Relaxed structures from a DFT study of Mo on Si's site at the Si core of the basal 90° Shockley partial in SiC (P63mc)

They can include metastable forms and reference structures, such as a clean host or a free molecule. Learned potentials proposed many of the starting structures, and made any amorphous part.

The host after the guest has left (448 C and 448 Si atoms), relaxed in r2SCAN:
896
Lattice="19.5527 -20.1928 -1.5565 17.7566 20.1928 1.5522 0 0 12.3107" pbc="T T T"
C 8.892 -5.503 -0.064
Si 24.7 -2.083 -0.055
C 17.574 -17.969 0.006
Si 19.364 -17.343 0.004
C 19.448 -15.45 -0.002
Si 15.932 -14.8 0.002
Si 21.238 -14.823 -0.007
C 15.966 -12.91 -0.004
C 21.28 -12.919 -0.012
Si 14.202 -12.279 -0.005
Si 19.508 -12.288 -0.009
Si 24.851 -12.307 -0.021
C 14.203 -10.405 -0.01
C 19.521 -10.395 -0.013
C 24.867 -10.394 -0.017
Si 12.429 -9.792 -0.012
Si 17.742 -9.768 -0.012
Si 28.434 -9.763 -0.017
Si 23.087 -9.749 -0.016
C 12.413 -7.918 -0.02
C 17.724 -7.874 -0.015
C 23.086 -7.834 -0.018
C 28.449 -7.834 -0.01
Si 8.885 -7.351 -0.036
Si 14.173 -7.285 -0.014
Si 19.494 -7.239 -0.016
Si 24.871 -7.183 -0.018
Si 30.248 -7.226 -0.006
C 14.133 -5.407 -0.014
C 19.443 -5.349 -0.02
C 24.856 -5.262 -0.022
C 30.288 -5.323 0.003
Si 10.647 -4.888 -0.022
Si 5.411 -4.81 -0.02
Si 15.878 -4.75 -0.015
Si 21.21 -4.701 -0.026
Si 32.106 -4.715 0.005
Si 26.654 -4.583 0.01
C 10.655 -3.056 -0.014
C 5.492 -2.924 -0.017
C 15.776 -2.858 -0.012
C 21.094 -2.807 -0.037
C 32.213 -2.817 0.017
C 26.647 -2.604 0.044
Si 13.99 -2.255 -0.006
Si 3.791 -2.237 0.015
Si 19.271 -2.197 -0.025
Si 30.446 -2.156 0.026
C 13.783 -0.368 0.018
C 19.055 -0.312 -0.023
C 36.008 -0.308 0.015
Si 0.496 0.321 0.025
Si 32.533 0.346 0.034
C 4.053 -0.344 0.078
C 30.745 -0.27 0.053
Si 5.93 0.244 0.126
Si 11.989 0.228 0.065
Si 27.338 0.537 0.33
Si 9.404 0.204 1.199
Si 25.156 0.529 1.3
C 8.073 -3.026 1.361
C 8.964 2.095 1.411
C 20.226 -17.98 1.547
Si 22.034 -17.361 1.545
C 22.114 -15.465 1.534
C 16.801 -15.436 1.541
Si 18.579 -14.81 1.536
Si 23.915 -14.849 1.524
C 13.322 -12.885 1.536
C 18.62 -12.913 1.531
C 23.951 -12.937 1.521
Si 16.853 -12.284 1.532
Si 22.176 -12.293 1.526
C 11.548 -10.411 1.529
C 16.859 -10.4 1.528
C 22.192 -10.39 1.524
C 27.54 -10.408 1.521
Si 9.773 -9.805 1.524
Si 15.084 -9.779 1.529
Si 20.41 -9.759 1.526
Si 25.762 -9.75 1.521
C 9.766 -7.941 1.511
C 15.065 -7.896 1.524
C 20.398 -7.858 1.523
C 25.768 -7.825 1.522
Si 11.532 -7.326 1.525
Si 16.827 -7.258 1.524
Si 22.176 -7.217 1.52
Si 27.554 -7.181 1.528
C 6.259 -5.453 1.516
C 11.512 -5.465 1.526
C 16.777 -5.372 1.523
C 22.135 -5.32 1.514
C 27.568 -5.255 1.538
Si 8.032 -4.875 1.456
Si 13.245 -4.789 1.524
Si 18.532 -4.726 1.518
Si 23.912 -4.657 1.508
Si 29.4 -4.664 1.543
C 2.892 -2.87 1.547
C 13.169 -2.898 1.533
C 18.417 -2.833 1.514
C 23.816 -2.756 1.482
Si 6.374 -2.356 1.527
Si 11.398 -2.312 1.521
Si 16.613 -2.218 1.527
Si 21.965 -2.168 1.494
C 16.391 -0.333 1.542
C 21.734 -0.286 1.474
Si 19.912 0.331 1.505
C 14.379 2.176 1.541
C 19.725 2.222 1.521
C 24.923 2.372 1.511
Si 5.177 2.798 1.547
Si 10.749 2.756 1.511
Si 16.15 2.821 1.533
Si 21.466 2.868 1.516
C 5.244 4.699 1.537
C 10.684 4.658 1.527
C 16.064 4.711 1.533
C 21.391 4.753 1.53
Si 7.052 5.309 1.508
Si 12.466 5.313 1.534
Si 17.833 5.356 1.531
Si 23.139 5.415 1.543
C 7.075 7.231 1.525
C 12.442 7.223 1.537
C 17.795 7.251 1.536
C 23.113 7.292 1.544
C 28.422 7.322 1.549
Si 10.653 7.851 1.536
Si 16.011 7.868 1.538
Si 21.337 7.893 1.538
C 10.659 9.768 1.542
C 16.008 9.762 1.542
C 21.327 9.77 1.539
C 26.643 9.78 1.539
Si 14.231 10.396 1.544
Si 19.557 10.398 1.541
Si 24.867 10.388 1.538
C 19.573 12.288 1.546
C 24.867 12.254 1.534
Si 21.348 12.901 1.543
C 21.392 14.783 1.546
C 29.48 -2.767 1.559
Si 33.145 -2.186 1.56
Si 27.694 -2.069 1.617
C 11.154 -0.422 1.587
C 1.342 -0.317 1.565
C 33.391 -0.293 1.558
Si 3.149 0.303 1.576
Si 14.569 0.283 1.572
Si 35.175 0.33 1.558
Si 29.966 0.38 1.602
C 3.348 2.195 1.558
C 30.08 2.281 1.587
Si 31.852 2.887 1.57
Si 26.66 3 1.602
C 31.916 4.773 1.56
C 26.658 4.855 1.577
Si 28.42 5.458 1.56
Si 26.648 7.92 1.551
C 14.256 12.302 1.551
Si 16.044 12.925 1.551
C 16.103 14.819 1.557
Si 17.897 15.448 1.556
C 18.011 17.344 1.565
Si 16.263 17.989 1.568
C 6.744 -0.521 1.761
C 28.192 -0.221 1.796
C 8.277 -0.526 2.472
Si 8.81 -2.356 2.904
C 24.448 -0.226 2.926
Si 8.885 -7.338 3.045
C 8.881 -5.478 3.019
Si 10.621 -4.832 3.047
C 21.096 -2.809 3.036
Si 19.274 -2.198 3.048
Si 24.703 -2.109 3.009
C 19.057 -0.314 3.038
Si 22.577 0.366 2.999
Si 7.937 2.719 2.971
C 7.95 4.642 3.025
C 17.566 -17.967 3.088
Si 19.358 -17.343 3.084
C 19.446 -15.449 3.077
Si 15.943 -14.786 3.08
Si 21.235 -14.822 3.072
C 15.973 -12.901 3.074
C 21.279 -12.919 3.066
Si 14.204 -12.281 3.076
Si 19.507 -12.288 3.069
Si 24.853 -12.309 3.057
C 14.205 -10.408 3.07
C 19.52 -10.395 3.066
C 24.867 -10.396 3.06
Si 12.431 -9.797 3.067
Si 17.741 -9.768 3.067
Si 23.085 -9.752 3.062
Si 28.433 -9.759 3.062
C 12.42 -7.928 3.059
C 17.723 -7.875 3.064
C 23.081 -7.84 3.06
C 28.445 -7.828 3.071
Si 14.175 -7.286 3.061
Si 19.494 -7.24 3.061
Si 24.864 -7.192 3.059
Si 30.241 -7.211 3.08
C 14.136 -5.409 3.059
C 19.443 -5.35 3.057
C 24.841 -5.279 3.052
C 30.272 -5.295 3.095
Si 5.412 -4.816 3.066
Si 15.878 -4.748 3.062
Si 21.21 -4.702 3.05
Si 32.098 -4.705 3.087
Si 26.633 -4.614 3.068
C 5.498 -2.938 3.075
C 10.577 -2.937 3.052
C 15.773 -2.855 3.064
C 32.196 -2.81 3.101
C 26.588 -2.683 3.068
Si 3.787 -2.247 3.086
Si 13.981 -2.249 3.076
Si 30.428 -2.117 3.105
C 13.697 -0.368 3.129
C 3.97 -0.348 3.119
C 30.835 -0.253 3.096
C 36.008 -0.305 3.108
Si 0.505 0.32 3.113
Si 17.25 0.311 3.064
Si 32.575 0.355 3.101
C 6.063 2.132 3.07
C 11.659 2.118 3.081
C 17.068 2.204 3.066
C 22.356 2.25 3.052
C 32.706 2.25 3.105
Si 13.449 2.781 3.081
Si 18.821 2.844 3.059
Si 24.075 2.923 3.069
Si 34.48 2.867 3.097
Si 29.273 2.998 3.116
C 13.373 4.679 3.074
C 18.736 4.731 3.067
C 24.027 4.799 3.084
C 29.295 4.85 3.097
Si 9.755 5.278 3.062
Si 15.153 5.333 3.073
Si 20.494 5.377 3.068
Si 31.065 5.433 3.096
Si 25.776 5.452 3.106
C 9.755 7.206 3.073
C 15.12 7.236 3.076
C 20.459 7.265 3.074
C 25.765 7.317 3.092
Si 7.976 7.863 3.068
Si 13.332 7.856 3.078
Si 18.68 7.879 3.075
Si 23.99 7.911 3.082
Si 29.307 7.917 3.089
C 13.334 9.761 3.083
C 18.672 9.766 3.079
C 23.983 9.776 3.078
Si 11.556 10.41 3.084
Si 16.899 10.397 3.082
Si 22.21 10.395 3.078
C 11.577 12.328 3.094
C 16.921 12.295 3.088
C 22.218 12.274 3.08
Si 13.374 12.939 3.093
Si 18.702 12.918 3.087
Si 23.992 12.872 3.073
C 13.427 14.836 3.102
C 18.758 14.807 3.093
Si 20.542 15.429 3.088
Si 15.234 15.459 3.1
C 15.349 17.355 3.11
Si 18.915 17.979 3.105
Si 5.763 0.241 3.15
Si 11.819 0.218 3.181
C 27.522 2.385 3.155
Si 27.883 0.577 3.471
Si 8.338 0.214 4.293
C 8.059 -3.006 4.495
C 21.696 -0.288 4.529
Si 25.114 0.393 4.55
Si 29.962 0.54 4.534
C 8.792 2.082 4.502
C 20.22 -17.979 4.623
Si 22.029 -17.359 4.62
C 22.112 -15.464 4.609
C 16.794 -15.44 4.62
Si 18.575 -14.813 4.617
Si 23.913 -14.848 4.599
C 13.317 -12.896 4.615
C 18.618 -12.915 4.61
C 23.95 -12.936 4.597
Si 16.852 -12.285 4.613
Si 22.175 -12.294 4.603
C 11.548 -10.414 4.607
C 16.859 -10.401 4.609
C 22.191 -10.392 4.602
C 27.539 -10.408 4.598
Si 9.773 -9.807 4.599
Si 15.083 -9.779 4.608
Si 20.409 -9.76 4.604
Si 25.761 -9.75 4.599
C 9.767 -7.944 4.583
C 15.064 -7.894 4.603
C 20.397 -7.858 4.601
C 25.764 -7.826 4.6
Si 11.53 -7.324 4.588
Si 16.827 -7.258 4.603
Si 22.174 -7.219 4.598
Si 27.548 -7.176 4.61
C 6.26 -5.46 4.598
C 11.51 -5.459 4.579
C 16.777 -5.372 4.6
C 22.133 -5.321 4.592
C 27.54 -5.242 4.623
Si 8.023 -4.867 4.555
Si 13.251 -4.8 4.598
Si 18.532 -4.726 4.596
Si 23.911 -4.662 4.587
Si 29.345 -4.608 4.618
C 2.895 -2.864 4.628
C 13.184 -2.919 4.605
C 18.418 -2.833 4.589
C 23.818 -2.758 4.564
C 29.342 -2.634 4.626
Si 11.417 -2.365 4.621
Si 6.378 -2.298 4.61
Si 16.615 -2.218 4.6
Si 21.958 -2.167 4.571
Si 33.133 -2.179 4.635
C 16.404 -0.332 4.602
Si 14.594 0.285 4.627
Si 19.892 0.33 4.568
Si 35.154 0.334 4.649
C 3.361 2.19 4.643
C 14.394 2.179 4.613
C 19.715 2.222 4.593
C 24.949 2.29 4.609
Si 10.68 2.683 4.595
Si 5.197 2.783 4.632
Si 16.157 2.824 4.606
Si 21.457 2.869 4.589
Si 31.883 2.933 4.644
C 10.651 4.618 4.606
C 5.251 4.689 4.617
C 16.068 4.713 4.609
C 21.387 4.755 4.603
C 31.934 4.805 4.635
Si 7.059 5.295 4.588
Si 12.449 5.293 4.611
Si 17.835 5.357 4.607
Si 23.134 5.42 4.61
Si 28.418 5.447 4.643
C 7.077 7.223 4.603
C 12.433 7.213 4.614
C 17.796 7.252 4.613
C 23.111 7.294 4.616
C 28.422 7.315 4.63
Si 10.65 7.852 4.613
Si 16.012 7.868 4.615
Si 21.336 7.894 4.614
Si 26.648 7.918 4.628
C 10.657 9.769 4.62
C 16.008 9.762 4.62
C 21.327 9.77 4.617
C 26.643 9.778 4.616
Si 14.231 10.399 4.622
Si 19.557 10.398 4.619
Si 24.869 10.389 4.615
C 14.257 12.304 4.63
C 19.573 12.287 4.624
C 24.869 12.259 4.611
Si 16.045 12.926 4.629
Si 21.348 12.9 4.621
C 16.104 14.819 4.637
C 21.391 14.781 4.624
Si 17.898 15.449 4.634
C 18.012 17.347 4.645
Si 27.383 -2.064 4.673
C 6.593 -0.401 4.691
C 1.357 -0.317 4.661
C 33.356 -0.287 4.659
Si 3.177 0.299 4.678
C 30.133 2.392 4.652
Si 26.657 2.983 4.672
C 26.653 4.842 4.65
Si 16.263 17.991 4.65
C 11.024 -0.535 4.831
C 26.879 -0.233 4.794
C 9.483 -0.555 5.51
Si 8.976 -2.386 5.968
C 24.21 -0.257 6.042
C 21.279 -12.921 6.145
Si 19.507 -12.29 6.148
Si 24.85 -12.308 6.135
C 14.202 -10.409 6.147
C 19.52 -10.397 6.144
C 24.866 -10.395 6.139
Si 12.428 -9.793 6.144
Si 17.742 -9.769 6.146
Si 23.084 -9.753 6.14
Si 28.433 -9.76 6.139
C 12.414 -7.919 6.136
C 17.724 -7.875 6.142
C 23.079 -7.841 6.138
C 28.444 -7.828 6.146
Si 8.885 -7.352 6.12
Si 14.173 -7.285 6.141
Si 19.493 -7.24 6.14
Si 24.861 -7.194 6.139
Si 30.238 -7.209 6.142
C 8.892 -5.503 6.091
C 14.134 -5.407 6.141
C 19.442 -5.349 6.136
C 24.834 -5.282 6.138
C 30.265 -5.291 6.144
Si 10.647 -4.887 6.133
Si 5.411 -4.81 6.135
Si 15.879 -4.749 6.14
Si 21.208 -4.702 6.129
C 10.655 -3.056 6.142
C 5.493 -2.924 6.139
C 15.778 -2.858 6.142
C 21.092 -2.807 6.115
Si 13.992 -2.255 6.149
Si 19.269 -2.195 6.126
Si 24.641 -2.109 6.139
C 19.043 -0.311 6.117
Si 17.235 0.311 6.143
Si 22.468 0.356 6.086
C 11.686 2.12 6.136
C 17.061 2.203 6.146
C 22.33 2.252 6.124
Si 7.949 2.723 6.09
Si 13.462 2.793 6.144
Si 18.816 2.843 6.137
Si 24.047 2.945 6.126
C 7.954 4.645 6.125
C 13.379 4.686 6.149
C 18.734 4.731 6.144
C 24.016 4.813 6.143
Si 9.755 5.281 6.142
Si 15.156 5.336 6.148
Si 20.493 5.377 6.144
C 9.756 7.208 6.15
Si 7.976 7.864 6.145
C 17.559 -17.971 6.166
Si 19.355 -17.346 6.162
C 19.444 -15.452 6.156
Si 15.925 -14.805 6.158
Si 21.235 -14.825 6.15
C 15.963 -12.913 6.151
Si 14.199 -12.285 6.153
Si 32.085 -4.694 6.154
Si 26.622 -4.615 6.182
C 32.162 -2.788 6.159
C 26.561 -2.684 6.243
Si 3.793 -2.237 6.172
Si 30.371 -2.11 6.157
C 13.785 -0.367 6.171
C 4.055 -0.344 6.235
C 35.997 -0.306 6.184
C 30.604 -0.218 6.16
Si 11.991 0.228 6.219
Si 0.49 0.322 6.188
Si 32.467 0.365 6.173
C 6.095 2.141 6.186
C 32.682 2.249 6.186
C 27.49 2.358 6.228
Si 29.25 2.941 6.2
Si 34.466 2.862 6.18
C 29.281 4.814 6.184
Si 31.053 5.417 6.175
Si 25.771 5.452 6.177
C 15.122 7.238 6.153
C 20.459 7.266 6.151
C 25.764 7.317 6.167
Si 13.332 7.856 6.153
Si 18.68 7.879 6.153
Si 23.989 7.911 6.156
Si 29.306 7.915 6.168
C 13.334 9.76 6.158
C 18.672 9.766 6.157
C 23.982 9.776 6.153
Si 11.556 10.41 6.159
Si 16.899 10.397 6.16
Si 22.21 10.394 6.156
C 11.578 12.327 6.167
C 16.922 12.295 6.166
C 22.218 12.273 6.158
Si 13.373 12.943 6.17
Si 18.702 12.918 6.164
Si 23.993 12.868 6.152
C 13.424 14.842 6.179
C 18.758 14.808 6.17
Si 20.543 15.431 6.167
Si 15.231 15.462 6.176
C 15.34 17.36 6.186
Si 18.917 17.98 6.186
Si 5.931 0.244 6.282
Si 27.129 0.544 6.506
Si 9.405 0.204 7.355
C 8.074 -3.026 7.517
Si 25.011 0.549 7.511
Si 8.032 -4.875 7.612
C 21.647 -0.288 7.63
C 8.965 2.095 7.566
C 20.222 -17.982 7.701
Si 22.032 -17.363 7.699
C 22.113 -15.466 7.69
C 16.789 -15.445 7.697
Si 18.571 -14.815 7.693
Si 23.914 -14.85 7.679
C 13.317 -12.9 7.693
C 18.615 -12.917 7.687
C 23.95 -12.937 7.677
Si 16.848 -12.291 7.689
Si 22.175 -12.294 7.682
C 11.548 -10.414 7.684
C 16.857 -10.405 7.685
C 22.192 -10.392 7.681
C 27.539 -10.408 7.676
Si 9.773 -9.807 7.679
Si 15.083 -9.781 7.684
Si 20.409 -9.761 7.682
Si 25.761 -9.751 7.677
C 9.767 -7.942 7.666
C 15.065 -7.897 7.679
C 20.396 -7.86 7.679
C 25.766 -7.826 7.678
Si 11.532 -7.326 7.68
Si 16.827 -7.258 7.68
Si 22.172 -7.22 7.677
Si 27.551 -7.182 7.691
C 6.259 -5.454 7.672
C 11.512 -5.465 7.681
C 16.777 -5.372 7.679
C 22.127 -5.324 7.673
C 27.56 -5.255 7.706
Si 13.245 -4.788 7.679
Si 18.532 -4.725 7.674
Si 23.902 -4.667 7.674
Si 29.388 -4.66 7.698
C 2.891 -2.87 7.702
C 13.171 -2.897 7.688
C 18.417 -2.831 7.67
C 23.787 -2.774 7.668
C 29.45 -2.759 7.712
Si 6.375 -2.356 7.683
Si 11.398 -2.312 7.676
Si 16.613 -2.216 7.682
Si 21.938 -2.166 7.661
Si 33.116 -2.182 7.703
C 11.156 -0.422 7.742
C 1.343 -0.318 7.721
C 16.391 -0.331 7.696
C 33.311 -0.287 7.715
Si 3.15 0.303 7.732
Si 14.569 0.284 7.727
Si 19.868 0.331 7.659
Si 35.133 0.331 7.715
C 3.347 2.195 7.714
C 14.378 2.176 7.696
C 19.709 2.224 7.673
C 30.054 2.274 7.743
C 24.879 2.403 7.682
Si 5.177 2.797 7.703
Si 10.75 2.756 7.666
Si 16.149 2.821 7.687
Si 21.449 2.874 7.666
Si 31.83 2.88 7.726
C 5.243 4.698 7.693
C 10.684 4.658 7.682
C 16.064 4.711 7.687
C 21.385 4.758 7.682
C 31.906 4.767 7.715
C 26.648 4.857 7.728
Si 7.052 5.308 7.663
Si 12.466 5.313 7.689
Si 17.833 5.356 7.686
Si 23.132 5.423 7.686
Si 28.417 5.445 7.721
C 7.074 7.231 7.681
C 12.441 7.223 7.692
C 17.796 7.251 7.691
C 23.111 7.297 7.692
C 28.422 7.314 7.709
Si 10.652 7.851 7.69
Si 16.011 7.868 7.693
Si 21.336 7.895 7.691
Si 26.648 7.917 7.705
C 10.657 9.769 7.696
C 16.007 9.762 7.698
C 21.327 9.771 7.694
C 26.644 9.778 7.693
Si 14.23 10.397 7.699
Si 19.557 10.398 7.697
Si 24.867 10.386 7.693
C 14.256 12.303 7.705
C 19.574 12.288 7.702
C 24.868 12.253 7.69
Si 16.044 12.927 7.706
Si 21.349 12.901 7.698
C 16.102 14.821 7.712
C 21.392 14.782 7.701
Si 17.896 15.449 7.711
C 18.007 17.346 7.721
Si 16.258 17.992 7.724
Si 27.651 -2.082 7.762
Si 29.841 0.391 7.766
Si 26.631 3.008 7.751
C 6.745 -0.521 7.916
C 28.059 -0.224 7.909
C 8.278 -0.526 8.627
Si 8.81 -2.357 9.06
C 24.266 -0.236 9.062
Si 22.485 0.362 9.148
Si 7.938 2.719 9.126
C 17.561 -17.972 9.24
Si 19.355 -17.345 9.237
C 19.443 -15.452 9.231
Si 15.926 -14.806 9.236
Si 21.233 -14.823 9.226
C 15.964 -12.915 9.229
C 21.278 -12.92 9.222
Si 14.2 -12.286 9.23
Si 19.506 -12.29 9.224
Si 24.853 -12.309 9.212
C 14.204 -10.411 9.224
C 19.52 -10.397 9.222
C 24.868 -10.396 9.216
Si 12.431 -9.798 9.221
Si 17.741 -9.77 9.222
Si 23.087 -9.75 9.218
Si 28.434 -9.762 9.217
C 12.42 -7.929 9.214
C 17.723 -7.876 9.219
C 23.085 -7.836 9.216
C 28.447 -7.833 9.226
Si 8.885 -7.339 9.2
Si 14.175 -7.286 9.216
Si 19.493 -7.24 9.217
Si 24.869 -7.186 9.216
Si 30.246 -7.224 9.226
C 8.881 -5.479 9.174
C 14.137 -5.408 9.214
C 19.441 -5.35 9.214
C 24.851 -5.268 9.214
C 30.282 -5.32 9.234
Si 5.412 -4.816 9.221
Si 10.621 -4.832 9.202
Si 15.878 -4.747 9.217
Si 21.206 -4.703 9.21
Si 32.1 -4.711 9.236
Si 26.645 -4.587 9.246
C 5.498 -2.938 9.23
C 10.578 -2.937 9.207
C 15.774 -2.854 9.22
C 21.085 -2.81 9.202
C 32.197 -2.812 9.247
Si 3.787 -2.247 9.241
Si 13.982 -2.249 9.232
Si 19.266 -2.195 9.21
Si 24.679 -2.089 9.185
C 19.04 -0.311 9.206
Si 17.242 0.311 9.225
C 6.064 2.132 9.225
C 11.659 2.119 9.237
C 17.064 2.204 9.224
C 22.325 2.257 9.204
Si 13.45 2.781 9.237
Si 18.817 2.846 9.216
Si 24.027 2.976 9.215
C 7.95 4.642 9.18
C 13.374 4.679 9.229
C 18.735 4.732 9.223
C 24.009 4.835 9.234
Si 9.755 5.278 9.217
Si 15.154 5.333 9.229
Si 20.493 5.379 9.224
C 9.755 7.206 9.228
C 15.121 7.236 9.232
C 20.46 7.267 9.23
C 25.763 7.321 9.247
Si 7.976 7.863 9.223
Si 13.332 7.856 9.233
Si 18.68 7.88 9.23
Si 23.988 7.912 9.236
Si 29.306 7.914 9.245
C 13.333 9.761 9.237
C 18.671 9.766 9.235
C 23.982 9.776 9.232
Si 11.555 10.411 9.234
Si 16.899 10.397 9.237
Si 22.21 10.395 9.234
C 11.576 12.331 9.237
C 16.922 12.295 9.243
C 22.218 12.274 9.236
Si 13.372 12.943 9.242
Si 18.702 12.918 9.242
Si 23.992 12.871 9.229
C 13.42 14.844 9.246
C 18.757 14.808 9.247
Si 20.542 15.429 9.243
Si 15.227 15.464 9.25
C 26.629 -2.611 9.281
Si 30.425 -2.152 9.257
C 13.7 -0.367 9.286
C 3.972 -0.349 9.273
C 30.682 -0.263 9.293
C 35.995 -0.307 9.252
Si 5.764 0.241 9.305
Si 11.82 0.219 9.337
Si 0.498 0.319 9.262
Si 32.488 0.348 9.27
C 32.673 2.236 9.264
C 27.478 2.378 9.302
Si 29.236 2.937 9.281
Si 34.458 2.858 9.256
C 29.281 4.81 9.262
Si 31.049 5.411 9.255
Si 25.769 5.459 9.26
C 15.33 17.364 9.257
Si 18.914 17.979 9.259
Si 27.286 0.529 9.521
Si 8.339 0.214 10.448
Si 25.089 0.534 10.523
C 8.059 -3.006 10.65
C 9.767 -7.944 10.739
Si 11.53 -7.324 10.744
C 11.51 -5.459 10.734
C 22.136 -5.318 10.749
Si 8.023 -4.867 10.71
Si 23.915 -4.654 10.746
C 23.819 -2.756 10.728
Si 21.955 -2.165 10.732
C 21.681 -0.286 10.705
Si 19.884 0.332 10.738
C 8.792 2.082 10.657
C 24.902 2.381 10.743
Si 21.451 2.873 10.749
Si 7.059 5.295 10.742
C 20.223 -17.98 10.774
Si 22.031 -17.359 10.773
C 22.113 -15.464 10.763
C 16.794 -15.443 10.774
Si 18.574 -14.813 10.77
Si 23.914 -14.848 10.754
C 13.319 -12.897 10.771
C 18.617 -12.916 10.765
C 23.95 -12.936 10.752
Si 16.849 -12.289 10.766
Si 22.176 -12.292 10.758
C 11.549 -10.412 10.761
C 16.858 -10.403 10.762
C 22.192 -10.389 10.757
C 27.539 -10.41 10.753
Si 9.773 -9.807 10.754
Si 15.083 -9.779 10.761
Si 20.41 -9.759 10.759
Si 25.762 -9.75 10.755
C 15.064 -7.894 10.757
C 20.399 -7.857 10.756
C 25.769 -7.824 10.756
Si 16.826 -7.258 10.757
Si 22.177 -7.216 10.754
Si 27.553 -7.178 10.765
C 6.26 -5.46 10.753
C 16.776 -5.372 10.756
C 27.565 -5.243 10.778
Si 13.251 -4.799 10.753
Si 18.531 -4.725 10.753
Si 29.397 -4.665 10.777
C 2.894 -2.864 10.781
C 13.184 -2.919 10.76
C 18.415 -2.832 10.75
C 29.469 -2.764 10.795
Si 11.417 -2.365 10.776
Si 6.378 -2.298 10.765
Si 16.614 -2.217 10.759
Si 33.14 -2.189 10.786
Si 27.679 -2.057 10.846
C 6.594 -0.402 10.846
C 1.357 -0.318 10.809
C 16.404 -0.331 10.765
C 33.351 -0.296 10.795
Si 3.177 0.298 10.83
Si 14.594 0.286 10.786
Si 35.15 0.329 10.792
C 3.362 2.189 10.797
C 14.394 2.179 10.77
C 19.711 2.224 10.754
C 30.061 2.271 10.821
Si 10.68 2.683 10.75
Si 5.197 2.783 10.786
Si 16.157 2.824 10.764
Si 31.834 2.878 10.805
Si 26.642 3.006 10.829
C 10.651 4.618 10.762
C 5.251 4.688 10.772
C 16.068 4.713 10.766
C 21.385 4.758 10.763
C 31.908 4.766 10.794
C 26.651 4.857 10.808
Si 12.449 5.293 10.766
Si 17.836 5.357 10.764
Si 23.13 5.431 10.773
Si 28.419 5.445 10.799
C 7.077 7.223 10.758
C 12.434 7.212 10.769
C 17.797 7.252 10.769
C 23.109 7.302 10.776
C 28.423 7.314 10.785
Si 10.651 7.851 10.767
Si 16.012 7.868 10.77
Si 21.334 7.897 10.771
Si 26.648 7.918 10.784
C 10.658 9.769 10.772
C 16.008 9.762 10.775
C 21.325 9.772 10.772
C 26.643 9.777 10.772
Si 14.231 10.399 10.775
Si 19.556 10.399 10.774
Si 24.868 10.388 10.771
C 14.255 12.305 10.78
C 19.572 12.288 10.779
C 24.869 12.258 10.767
Si 16.044 12.927 10.781
Si 21.347 12.9 10.776
C 16.101 14.821 10.787
C 21.391 14.781 10.779
Si 17.896 15.45 10.787
C 18.007 17.348 10.796
Si 16.256 17.99 10.798
Si 29.882 0.383 10.866
C 11.025 -0.535 10.986
C 28.095 -0.2 11.029
C 9.483 -0.555 11.665
Si 8.976 -2.386 12.124
C 24.332 -0.225 12.124
Si 22.535 0.363 12.218
Si 7.949 2.723 12.245
Si 17.24 0.311 12.307
C 6.095 2.141 12.341
C 11.685 2.12 12.292
C 17.064 2.203 12.305
C 32.687 2.237 12.34
C 22.343 2.254 12.28
Si 13.462 2.793 12.301
Si 18.82 2.843 12.297
Si 34.469 2.859 12.333
Si 24.05 2.959 12.289
C 7.954 4.645 12.28
C 13.378 4.686 12.305
C 18.736 4.731 12.303
C 24.018 4.823 12.31
C 29.287 4.816 12.339
Si 9.756 5.281 12.297
Si 15.157 5.336 12.304
Si 20.495 5.377 12.304
Si 31.054 5.415 12.332
Si 25.774 5.456 12.341
C 9.756 7.209 12.305
C 15.122 7.237 12.308
C 20.46 7.266 12.309
C 25.764 7.32 12.325
Si 7.976 7.863 12.3
Si 13.333 7.855 12.308
Si 18.68 7.879 12.309
Si 23.989 7.911 12.316
Si 29.308 7.917 12.321
C 13.335 9.759 12.313
C 18.671 9.766 12.313
C 23.982 9.776 12.311
Si 11.558 10.406 12.314
Si 16.898 10.397 12.315
Si 22.21 10.395 12.311
C 11.581 12.32 12.32
C 16.921 12.295 12.32
C 22.218 12.273 12.313
Si 13.375 12.937 12.322
Si 18.701 12.919 12.319
Si 23.992 12.868 12.308
C 13.429 14.835 12.329
C 18.757 14.809 12.324
Si 20.542 15.431 12.322
Si 15.234 15.459 12.33
C 15.346 17.357 12.338
Si 18.916 17.979 12.339
C 27.496 2.384 12.386
Si 29.25 2.943 12.358
